Relaxed surfaces of ErRh2B2C (I4/mmm)

Miller indices refer to the conventional cell with roughly a = 3.8 Å, c = 10.3 Å. A slab's termination, or an adsorbate's site, needn't be the most stable one. Unless it was free, the lattice is the bulk crystal's, which may come from another functional.

A (112) slab (10 B, 5 C, 5 Er and 10 Rh atoms), relaxed in r2SCAN:
30
Lattice="5.3015 0 0 0 5.8045 0 0 0 26.0738" pbc="T T F"
B 0 3.152 8.023
Rh 1.363 1.625 8.279
Rh 3.938 1.625 8.279
C 0 4.538 8.372
Er 2.651 4.362 8.585
B 0 0.075 9.004
B 2.651 2.052 9.971
Rh 1.325 0.457 10.652
Rh 3.976 0.457 10.652
C 2.651 3.338 10.743
Er 0 3.298 10.756
B 2.651 4.696 11.392
B 0 0.84 12.35
C 0 2.173 13.037
Er 2.651 2.173 13.037
Rh 1.32 5.075 13.037
Rh 3.981 5.075 13.037
B 0 3.506 13.724
B 2.651 5.454 14.682
Er 0 1.047 15.318
C 2.651 1.007 15.331
Rh 1.325 3.889 15.421
Rh 3.976 3.889 15.421
B 2.651 2.294 16.103
B 0 4.271 17.07
Er 2.651 5.788 17.489
C 0 5.613 17.702
Rh 1.363 2.721 17.795
Rh 3.938 2.721 17.795
B 0 1.194 18.051

A (101) slab (16 B, 8 C, 8 Er and 16 Rh atoms), relaxed in r2SCAN:
48
Lattice="5.8045 0 0 2.4211 7.0958 0 0 0 29.3751" pbc="T T F"
Er 8.167 7.048 8.132
Rh 2.959 0.858 8.418
Rh 4.326 4.561 8.541
B 4.486 2.365 8.973
B 5.817 5.999 9.082
C 5.806 1.927 9.425
C 7.131 5.543 9.562
B 2.696 4.996 9.829
B 1.329 1.514 9.964
Rh 2.914 2.915 10.199
Rh 4.177 6.535 10.297
Er 5.834 3.927 11.046
Er 4.519 0.45 11.323
Rh 2.915 4.934 11.997
Rh 1.695 1.417 12.051
B 3.285 2.852 12.366
B 4.473 6.393 12.469
C 4.586 2.398 12.946
C 5.805 5.938 12.95
B 7.144 5.481 13.418
B 5.905 1.946 13.47
Rh 1.688 3.394 13.797
Rh 2.898 6.921 13.795
Er 4.602 4.361 14.579
Er 3.375 0.839 14.796
Rh 6.289 1.806 15.579
Rh 7.5 5.374 15.58
B 2.072 3.254 15.905
B 3.254 6.815 15.957
C 3.391 2.802 16.429
C 4.594 6.358 16.425
B 5.926 5.903 16.907
B 4.692 2.348 17.009
Rh 6.283 3.783 17.324
Rh 5.062 0.266 17.378
Er 3.458 4.75 18.052
Er 2.144 1.273 18.329
Rh 6.221 5.761 19.078
Rh 5.063 2.285 19.176
B 6.649 3.686 19.411
B 5.281 0.204 19.546
C 3.267 6.753 19.814
C 2.172 3.273 19.95
B 4.581 6.297 20.293
B 3.492 2.836 20.403
Rh 3.651 0.639 20.834
Rh 5.018 4.342 20.957
Er 2.232 5.248 21.243

A (114) slab (24 B, 12 C, 12 Er and 24 Rh atoms), relaxed in r2SCAN:
72
Lattice="5.3015 0 0 0 14.8016 0 0 0 26.3773" pbc="T T F"
Er 0 14.741 8.11
B 2.651 1.375 8.444
Rh 1.265 2.876 8.489
Rh 4.036 2.876 8.489
Rh 1.382 10.171 8.467
Rh 3.919 10.171 8.467
C 2.651 14.72 8.547
B 2.651 4.369 8.687
B 0 11.652 8.715
B 0 8.835 9.039
C 0 12.846 9.519
C 2.651 5.49 9.558
Er 0 5.501 9.733
Er 2.651 12.685 9.689
B 0 2.66 10.223
B 2.651 10.019 10.229
Rh 1.33 0.843 10.305
Rh 3.971 0.843 10.305
Rh 1.345 8.246 10.411
Rh 3.957 8.246 10.411
B 2.651 6.539 10.604
B 0 13.917 10.602
Er 2.651 3.557 11.304
Er 0 10.832 11.33
C 0 3.618 11.364
C 2.651 10.892 11.446
B 2.651 0.597 12.129
B 0 8.083 12.149
Rh 1.326 13.733 12.234
Rh 3.975 13.733 12.234
Rh 1.325 6.38 12.288
Rh 3.976 6.38 12.288
B 0 4.685 12.411
B 2.651 12.019 12.44
Er 0 1.69 13.088
C 2.651 1.709 13.115
C 0 9.1 13.263
Er 2.651 9.119 13.289
B 0 13.591 13.938
B 2.651 6.124 13.967
Rh 1.325 4.429 14.09
Rh 3.976 4.429 14.09
Rh 1.325 11.878 14.144
Rh 3.977 11.878 14.144
B 2.651 2.727 14.228
B 0 10.212 14.248
C 0 14.719 14.932
C 2.651 7.192 15.014
Er 2.651 14.779 15.047
Er 0 7.252 15.074
B 0 4.27 15.774
B 2.651 11.693 15.775
Rh 1.306 2.563 15.967
Rh 3.996 2.563 15.967
B 0 0.79 16.148
Rh 1.32 9.966 16.073
Rh 3.981 9.966 16.073
B 2.651 8.149 16.154
Er 2.651 5.308 16.645
Er 0 12.926 16.688
C 0 5.319 16.819
C 2.651 12.765 16.858
B 2.651 1.974 17.338
B 0 6.441 17.69
B 2.651 13.959 17.662
C 0 10.89 17.83
Rh 1.269 0.638 17.911
Rh 4.033 0.638 17.911
Rh 1.386 7.933 17.888
Rh 3.916 7.933 17.888
B 0 9.434 17.934
Er 2.651 10.87 18.268

A (215) slab (32 B, 16 C, 16 Er and 32 Rh atoms), relaxed in r2SCAN:
96
Lattice="7.8612 0 0 -1.077 14.1834 0 0 0 25.6935" pbc="T T F"
Rh 4.676 4.242 7.846
Rh 0.158 11.253 7.826
B 4.623 2.248 8.345
B -0.054 9.263 8.252
B 2.104 11.103 8.383
Rh 6.708 2.164 8.5
Rh 1.991 9.125 8.511
Er 1.994 3.038 8.715
Er 5.201 10.297 8.653
C 3.207 12.005 8.745
B 6.412 4.096 8.88
C 6.89 8.447 8.984
C 3.689 1.436 9.079
Rh 0.567 0.336 9.244
Rh 3.836 7.417 9.17
B 3.563 5.322 9.307
B -0.758 12.387 9.348
Rh 1.407 12.747 9.745
Er 4.324 13.826 9.7
B 2.649 0.688 9.872
Rh 5.643 5.625 9.93
Er 0.824 6.643 9.854
B 5.916 7.743 9.857
C 2.631 4.742 10.286
C 6.126 11.806 10.294
Rh 7.511 3.76 10.549
B 2.715 8.587 10.526
Rh 3.043 10.796 10.471
B 7.262 1.528 10.576
Er 0.086 9.992 10.886
Er 4.592 2.907 11.046
Rh 1.439 1.918 11.239
Rh 4.783 8.978 11.195
B 5.121 11.141 11.201
B 1.705 4.069 11.262
C 6.293 1.038 11.613
C 1.79 8.094 11.598
Rh 3.228 0.063 11.846
B 1.845 12.126 11.825
B 6.303 5.021 11.947
Rh 6.592 7.155 11.861
Er 3.569 6.266 12.145
Er -0.889 13.339 12.12
B 5.258 0.361 12.469
Rh 0.509 5.301 12.548
B 0.791 7.44 12.504
Rh 3.907 12.355 12.477
C 0.894 11.444 12.762
C 5.363 4.388 12.931
Rh 5.748 10.532 13.145
B 2.076 1.288 13.224
Rh 2.35 3.478 13.217
B 5.466 8.393 13.19
Er 2.687 9.567 13.549
Er 7.145 2.494 13.574
B -0.046 10.812 13.747
Rh 4.106 1.586 13.847
Rh -0.335 8.677 13.832
B 4.412 3.707 13.869
C 1.041 0.611 14.081
C 4.467 7.739 14.095
B 4.552 11.764 14.431
B 1.136 4.691 14.493
Rh 1.474 6.854 14.499
Rh 4.818 13.915 14.454
Er 1.665 12.926 14.648
Er 6.171 5.841 14.807
B 0.072 0.121 15.117
Rh 6.607 12.073 15.144
Rh 3.214 5.037 15.223
B 3.542 7.246 15.168
C 0.131 4.026 15.399
C 3.626 11.091 15.408
B 4.685 0.961 15.821
B 0.341 8.09 15.837
Er 5.433 9.19 15.839
Rh 0.614 10.207 15.764
Rh 4.85 3.086 15.949
Er 1.933 2.006 15.994
B 7.015 3.445 16.346
Rh 6.767 1.313 16.449
B 2.694 10.511 16.387
Rh 2.42 8.415 16.524
C 3.644 0.213 16.615
C 7.228 7.386 16.709
B -0.155 11.737 16.814
C 3.049 3.828 16.949
Er 1.055 5.536 17.04
Er 4.263 12.794 16.978
Rh 4.266 6.707 17.183
Rh -0.451 13.669 17.194
B 4.153 4.73 17.31
B 1.634 13.585 17.348
B 6.311 6.569 17.442
Rh 1.581 11.591 17.847
Rh 6.099 4.58 17.868

A (213) slab (28 B, 14 C, 14 Er and 28 Rh atoms), relaxed in r2SCAN:
84
Lattice="8.3824 0 0 -1.6765 11.4873 0 0 0 25.8308" pbc="T T F"
Rh 0.692 3.033 7.985
Er 0.181 0.119 8.123
Rh -0.105 8.705 8.124
B 2.314 1.779 8.217
B 1.661 7.537 8.162
C 1.757 6.15 8.476
C 2.508 0.388 8.566
Rh 3.323 3.47 8.741
Rh 2.575 9.244 8.714
B 0.778 10.428 8.983
B 1.665 4.81 9.084
B 7.508 2.449 9.305
Er 4.883 0.928 9.413
Rh 5.819 3.786 9.419
Er 4.128 6.67 9.359
B 6.659 8.195 9.409
Rh 5.041 9.595 9.373
C 6.598 6.842 9.945
C 7.471 1.13 9.973
Rh -0.022 4.172 10.251
Rh -0.869 9.913 10.322
B 6.69 5.49 10.548
Er 0.73 7.168 10.638
B 5.857 11.262 10.614
B 4.215 3.164 10.713
B 3.309 8.918 10.711
Er 1.673 1.625 10.815
Rh 2.514 4.539 11.023
Rh 1.667 10.269 10.984
C 3.36 7.606 11.432
C 4.179 1.87 11.484
Rh 4.182 10.631 11.749
Rh 5.027 4.89 11.756
B 4.188 0.486 12.08
B 3.368 6.246 12.081
Er 6.712 2.244 12.221
B 0.815 3.918 12.241
Er 5.834 7.939 12.201
B 0.012 9.655 12.283
Rh 7.535 5.26 12.538
Rh 6.694 11.023 12.565
C -0.004 8.282 12.871
C 0.842 2.599 12.96
Rh 1.685 5.621 13.293
Rh 0.85 11.346 13.266
B 0.826 1.227 13.548
Er 3.387 2.943 13.63
B 0.023 6.964 13.59
Er 2.508 8.637 13.61
B 5.853 4.636 13.75
B 5.033 10.396 13.751
Rh 5.039 0.251 14.082
Rh 4.193 5.992 14.075
C 5.042 9.011 14.347
C 5.86 3.275 14.399
Rh 7.554 0.613 14.847
Rh 6.707 6.343 14.808
Er -0.835 9.257 15.016
B 5.912 1.964 15.12
B 5.006 7.718 15.118
Er 0.108 3.714 15.192
B 1.687 11.107 15.217
B 2.53 5.392 15.283
Rh 1.707 0.969 15.509
Rh 0.86 6.709 15.58
C 2.622 4.039 15.886
C 1.75 9.752 15.857
B 2.562 2.687 16.422
Rh 3.401 7.096 16.412
Er 4.338 9.954 16.417
Rh 4.18 1.287 16.457
Er 5.093 4.212 16.472
B 1.713 8.433 16.526
B -0.827 6.072 16.747
B 0.061 0.453 16.848
Rh 6.646 1.638 17.117
Rh 5.898 7.412 17.09
C 6.713 10.494 17.265
C 7.464 4.732 17.355
B 6.907 9.103 17.614
Rh 0.943 2.177 17.706
B 7.559 3.344 17.669
Er 0.657 10.762 17.708
Rh 0.146 7.849 17.846

A (213) slab (14 B, 7 C, 7 Er and 14 Rh atoms), relaxed in r2SCAN with the first 15 atoms held:
42
Lattice="5.8045 0 0 1.2105 8.2946 0 0 0 25.7296" pbc="T T F"
Rh 1.692 3.142 11.031
C 4.594 4.412 11.408
Rh 1.692 5.683 11.785
B 5.92 4.219 12.061
Er 4.594 6.954 12.162
B 2.058 1.394 12.263
Rh 1.692 8.224 12.539
C 3.383 1.2 12.915
Rh 0.481 2.471 13.292
B 4.709 1.007 13.568
Er 3.383 3.742 13.669
B 2.058 6.477 13.77
Rh 6.286 5.013 14.046
C 3.383 6.283 14.423
Rh 6.286 7.554 14.799
Rh 2.88 1.055 7.981
Er 5.71 0.133 8.088
B 4.345 2.538 8.142
C 5.742 2.503 8.498
Rh 2.85 3.783 8.732
B 1.305 2.335 9.094
B 4.46 7.76 9.297
Er 5.672 4.953 9.368
Rh 2.868 6.335 9.364
C 5.775 7.52 9.937
Rh 1.686 0.576 10.271
B 1.325 7.407 10.6
B 3.272 4.582 10.711
Er 4.563 1.893 10.825
B 4.691 6.066 15.122
Er 2.205 0.603 15.18
B 0.829 3.271 15.275
Rh 5.104 1.801 15.537
C 2.18 3.139 15.865
B 3.509 2.866 16.39
Rh 5.092 4.336 16.374
Er 2.383 5.613 16.468
B 5.387 0.159 16.88
Rh 5.163 6.809 17.08
C 2.137 8.002 17.288
B 3.539 7.895 17.578
Rh 3.714 1.155 17.676

A (100) slab (12 B, 6 C, 6 Er and 12 Rh atoms), relaxed in r2SCAN:
36
Lattice="3.7487 0 0 0 10.3278 0 0 0 24.6518" pbc="T T F"
Rh 1.874 2.631 7.575
Rh 1.874 7.697 7.575
C 0 5.164 7.657
B 0 3.713 7.754
B 0 6.614 7.754
Er 0 0 8.074
B 1.874 1.51 9.449
Er 1.874 5.164 9.424
B 1.874 8.818 9.449
Rh 0 2.563 9.485
Rh 0 7.764 9.485
C 1.874 0 9.634
C 0 5.164 11.335
Rh 1.874 2.573 11.375
B 0 3.668 11.385
B 0 6.659 11.385
Rh 1.874 7.755 11.375
Er 0 0 11.569
Er 1.874 5.164 13.082
C 1.874 0 13.317
B 1.874 1.496 13.266
Rh 0 2.591 13.277
Rh 0 7.737 13.277
B 1.874 8.832 13.266
C 0 5.164 15.018
Er 0 0 15.228
Rh 1.874 2.6 15.166
B 0 3.654 15.203
B 0 6.674 15.203
Rh 1.874 7.727 15.166
Er 1.874 5.164 16.578
B 1.874 1.451 16.898
B 1.874 8.877 16.898
C 1.874 0 16.995
Rh 0 2.533 17.077
Rh 0 7.795 17.077

A (118) slab (36 B, 18 C, 18 Er and 36 Rh atoms), relaxed in r2SCAN:
108
Lattice="5.3015 0 0 0 23.5873 0 0 0 25.7258" pbc="T T F"
Er 0 23.081 7.992
Rh 1.391 4.803 8.127
Rh 3.911 4.803 8.127
Rh 1.262 16.61 8.068
Rh 4.04 16.61 8.068
B 0 3.377 8.212
B 2.651 15.174 8.169
C 2.651 23.07 8.285
C 0 20.886 8.722
B 2.651 0.844 8.825
B 0 6.089 8.887
B 2.651 17.882 8.853
Er 2.651 20.881 8.968
Rh 1.331 2.351 9.318
Rh 3.971 2.351 9.318
Er 0 9.223 9.259
B 0 12.708 9.36
Rh 1.322 14.234 9.365
Rh 3.979 14.234 9.365
C 2.651 9 9.524
B 0 15.935 9.728
B 2.651 4.042 9.763
C 0 6.949 10.044
Er 0 18.727 9.961
C 2.651 18.698 10.037
Er 2.651 6.749 10.062
B 2.651 10.349 10.082
B 0 21.588 10.071
Rh 1.317 23.469 10.372
Rh 3.984 23.469 10.372
Rh 1.327 11.838 10.579
Rh 3.975 11.838 10.579
B 0 1.554 10.908
B 2.651 13.529 10.963
C 0 16.417 11.142
Er 2.651 16.371 11.115
Er 0 4.511 11.179
C 2.651 4.502 11.205
B 0 7.678 11.368
B 2.651 19.443 11.352
Rh 1.33 9.384 11.656
Rh 3.972 9.384 11.656
Rh 1.322 21.121 11.669
Rh 3.98 21.121 11.669
B 2.651 22.745 12.039
B 0 11.057 12.146
Er 2.651 2.153 12.166
C 0 2.192 12.255
Er 0 14.103 12.434
C 2.651 14.06 12.375
B 2.651 5.316 12.465
B 0 17.108 12.459
Rh 1.33 6.966 12.863
Rh 3.972 6.966 12.863
Rh 1.32 18.76 12.863
Rh 3.981 18.76 12.863
B 2.651 8.617 13.261
B 0 20.412 13.266
Er 0 23.417 13.292
C 2.651 23.46 13.351
C 0 11.741 13.471
B 0 2.876 13.58
Er 2.651 11.779 13.56
B 2.651 14.775 13.686
Rh 1.33 4.548 14.07
Rh 3.972 4.548 14.07
Rh 1.322 16.399 14.056
Rh 3.98 16.399 14.056
B 0 6.254 14.358
B 2.651 18.077 14.374
Er 0 9.421 14.546
C 2.651 9.431 14.521
C 0 21.103 14.584
Er 2.651 21.149 14.611
B 2.651 0.404 14.763
B 0 12.378 14.818
Rh 1.327 2.094 15.147
Rh 3.975 2.094 15.147
Rh 1.317 14.05 15.353
Rh 3.984 14.05 15.353
B 2.651 3.584 15.644
C 0 6.984 15.682
Er 2.651 7.184 15.663
B 0 15.932 15.655
C 2.651 18.822 15.689
Er 0 18.793 15.765
B 2.651 9.89 15.963
B 0 21.585 15.998
C 2.651 4.933 16.201
B 0 1.225 16.366
Rh 1.331 11.582 16.408
Rh 3.971 11.582 16.408
Rh 1.322 23.286 16.361
Rh 3.979 23.286 16.361
Er 0 4.709 16.467
B 0 7.843 16.839
Er 2.651 16.639 16.757
B 2.651 13.089 16.901
B 2.651 19.638 16.873
C 0 16.634 17.004
C 2.651 14.45 17.44
B 0 10.556 17.514
Rh 1.391 9.13 17.599
Rh 3.911 9.13 17.599
B 2.651 22.346 17.556
Er 0 14.439 17.733
Rh 1.262 20.91 17.658
Rh 4.04 20.91 17.658

A (312) slab (18 B, 9 C, 9 Er and 18 Rh atoms), relaxed in r2SCAN:
54
Lattice="5.8045 0 0 0.9624 10.8205 0 0 0 25.19" pbc="T T F"
B 3.348 1.371 7.97
C 4.566 2.101 8.037
Rh 0.575 4.729 7.957
Rh 4.082 10.089 8.054
B 5.84 2.707 8.396
Er 2.117 7.461 8.42
Rh 1.612 1.396 8.997
Rh 5.059 6.775 9.018
B 5.541 8.859 9.021
Er 3.324 3.976 9.251
C 1.068 9.429 9.255
B 2.418 10.055 9.359
B 0.871 5.522 9.879
Er 4.613 0.655 10.229
Rh 0.49 3.464 10.258
Rh 3.902 8.802 10.335
C 2.131 6.16 10.393
B 3.462 6.754 10.724
B 2.076 2.179 11
Rh 1.687 0.079 11.391
C 3.381 2.81 11.393
Rh 5.07 5.532 11.416
Er 0.929 8.218 11.64
B 4.709 3.42 11.755
B 4.221 9.674 12.307
Rh 0.483 2.165 12.521
Er 2.173 4.869 12.595
C 5.556 10.279 12.595
Rh 3.863 7.572 12.669
B 0.125 0.063 12.883
B 5.442 6.317 13.435
Er 3.417 1.519 13.55
Rh 5.081 4.205 13.774
C 0.964 6.927 13.797
Rh 2.659 9.658 13.799
B 2.27 7.558 14.19
B 0.884 2.983 14.466
C 2.215 3.577 14.797
Rh 0.444 0.935 14.855
Rh 3.856 6.273 14.932
Er 5.538 9.082 14.961
B 3.475 4.215 15.311
B 2.89 10.503 15.831
C 3.278 0.308 15.935
Er 1.022 5.761 15.939
B 4.609 0.878 16.169
Rh 5.091 2.963 16.172
Rh 2.734 8.342 16.193
Er 2.229 2.276 16.77
B 4.311 7.03 16.794
Rh 1.226 10.469 17.136
Rh 3.771 5.008 17.233
C 5.585 7.636 17.153
B 0.998 8.366 17.22

A (301) slab (36 B, 18 C, 18 Er and 36 Rh atoms), relaxed in r2SCAN:
108
Lattice="7.4975 0 0 -1.8744 15.6046 0 0 0 26.4448" pbc="T T F"
Rh 1.798 2.716 7.888
Rh 5.701 2.718 7.888
Er 0.001 0.054 8.095
B 3.749 3.725 8.194
B 0.001 3.781 8.207
C 3.747 5.176 8.242
C 0.003 5.236 8.274
B 3.747 6.602 8.538
B 0.003 6.652 8.539
Rh 1.886 7.728 8.506
Rh 5.612 7.707 8.505
Rh 5.623 12.82 9.132
Rh 1.875 12.883 9.186
Er 0.017 10.238 9.338
Er 3.73 10.217 9.328
B -0.044 13.937 9.449
B 3.793 13.938 9.449
B 1.887 1.31 9.538
B 5.612 1.311 9.538
C -0.043 15.401 9.552
C 3.793 15.401 9.551
Rh 3.749 2.322 9.708
Rh 0 2.36 9.779
Er 1.885 4.919 9.984
Er 5.613 4.922 9.983
Rh 0.007 7.519 10.413
Rh 3.742 7.498 10.414
B 5.622 8.542 10.492
B 1.876 8.564 10.52
C 1.879 10.034 10.909
C 5.618 10.01 10.88
B 1.877 11.554 10.915
B 5.622 11.501 11.021
Rh -0.022 12.589 11.059
Rh 3.771 12.59 11.057
Er 1.875 15.166 11.316
Er 5.622 15.127 11.479
Rh 1.891 2.105 11.604
Rh 5.607 2.104 11.604
B 3.749 3.206 11.701
B 0 3.202 11.771
C -0.001 4.69 11.907
C 3.749 4.692 11.898
B -0.002 6.165 12.154
B 3.751 6.164 12.155
Rh 1.871 7.252 12.287
Rh 5.627 7.262 12.277
Er 0.015 9.797 12.817
Er 3.733 9.799 12.819
Rh 1.875 12.364 12.938
Rh 5.623 12.371 12.972
B 0.013 13.438 13.105
B 3.735 13.439 13.103
C 0.019 14.929 13.221
C 3.729 14.929 13.223
B 1.888 0.814 13.342
B 5.61 0.815 13.339
Rh 0 1.883 13.473
Rh 3.748 1.889 13.507
Er 1.89 4.455 13.626
Er 5.608 4.457 13.628
Rh -0.003 6.991 14.167
Rh 3.752 7.001 14.158
B 1.872 8.089 14.29
B 5.625 8.089 14.291
C 1.874 9.562 14.547
C 5.624 9.564 14.537
B 1.874 11.048 14.743
B 5.623 11.052 14.674
Rh 0.016 12.15 14.841
Rh 3.732 12.149 14.841
Er 5.624 14.731 14.966
Er 1.873 14.693 15.129
Rh 1.852 1.663 15.388
Rh 5.645 1.664 15.386
B 0.002 2.753 15.424
B 3.746 2.7 15.529
C 3.744 4.22 15.536
C 0.005 4.244 15.565
B 3.747 5.689 15.925
B 0.001 5.712 15.952
Rh 5.616 6.735 16.032
Rh 1.881 6.755 16.031
Er 0.01 9.332 16.462
Er 3.738 9.335 16.461
Rh 1.874 11.932 16.737
Rh 5.623 11.893 16.666
B 0.011 12.943 16.907
B 3.736 12.944 16.907
C -0.045 14.457 16.894
C 3.792 14.458 16.893
B 1.83 0.315 16.996
B 5.667 0.316 16.995
Er 1.893 4.037 17.117
Er 5.606 4.016 17.107
Rh 0 1.433 17.312
Rh 3.748 1.371 17.258
Rh 0.011 6.546 17.939
Rh 3.737 6.526 17.939
B 5.62 7.602 17.906
B 1.876 7.652 17.907
C 5.62 9.018 18.171
C 1.876 9.078 18.202
B 5.622 10.473 18.238
B 1.874 10.529 18.251
Er 5.622 14.2 18.35
Rh -0.078 11.535 18.557
Rh 3.825 11.537 18.557
